Relaxed structures: MoTe2 on WTeSe

In the stack, the two sheets are strained by up to about 3% to share a cell.

The stack (Mo12Se13Te37W13), relaxed in r2SCAN+rVV10:
75
Lattice="12.3011 0 0 -6.1506 10.6531 0 0 0 24.7612" pbc="T T F"
Te 5.204 0.273 6.997
Te 8.516 1.093 6.997
Te -0.473 1.912 6.996
Te 2.839 2.732 6.997
Te 6.151 3.551 6.997
Te 9.462 4.37 6.997
Te 0.473 5.19 6.997
Te 3.785 6.01 6.997
Te 7.097 6.829 6.997
Te -1.892 7.648 6.997
Te 1.419 8.468 6.997
Te 4.731 9.287 6.996
Te -4.258 10.107 6.996
W 0 -0.001 8.854
W 3.312 0.818 8.857
W 6.623 1.64 8.858
W 9.936 2.459 8.856
W 0.948 3.278 8.856
W 4.259 4.097 8.859
W 7.57 4.917 8.858
W -1.418 5.737 8.857
W 1.893 6.556 8.858
W 5.204 7.375 8.858
W -3.785 8.194 8.858
W -0.473 9.014 8.858
W 2.838 9.834 8.857
Se 5.204 0.272 10.478
Se 8.516 1.096 10.472
Se -0.471 1.912 10.466
Se 2.841 2.728 10.474
Se 6.151 3.552 10.478
Se 9.466 4.373 10.475
Se 0.476 5.19 10.476
Se 3.784 6.009 10.478
Se 7.095 6.829 10.477
Se -1.892 7.648 10.479
Se 1.417 8.47 10.478
Se 4.727 9.289 10.47
Se -4.26 10.103 10.471
Te 2.363 0.174 14.174
Te 8.511 0.166 14.174
Te -0.717 1.946 14.18
Te 5.435 1.947 14.169
Te 2.359 3.725 14.172
Te 8.507 3.719 14.172
Te -0.719 5.497 14.171
Te 5.436 5.496 14.168
Te -3.79 7.273 14.17
Te 2.361 7.27 14.169
Te -0.714 9.048 14.168
Te 5.44 9.046 14.176
Mo 0.311 0.17 15.967
Mo 6.46 0.17 15.966
Mo 3.386 1.947 15.967
Mo 9.535 1.945 15.967
Mo 0.31 3.722 15.967
Mo 6.46 3.721 15.966
Mo -2.766 5.496 15.966
Mo 3.386 5.497 15.966
Mo 0.31 7.272 15.965
Mo 6.462 7.271 15.967
Mo -2.765 9.048 15.965
Mo 3.386 9.046 15.966
Te 2.36 0.17 17.759
Te 8.511 0.17 17.759
Te -0.715 1.945 17.759
Te 5.435 1.945 17.759
Te 2.36 3.721 17.759
Te 8.511 3.721 17.759
Te -0.715 5.497 17.758
Te 5.435 5.497 17.758
Te -3.79 7.272 17.759
Te 2.36 7.272 17.759
Te -0.715 9.047 17.758
Te 5.436 9.048 17.759
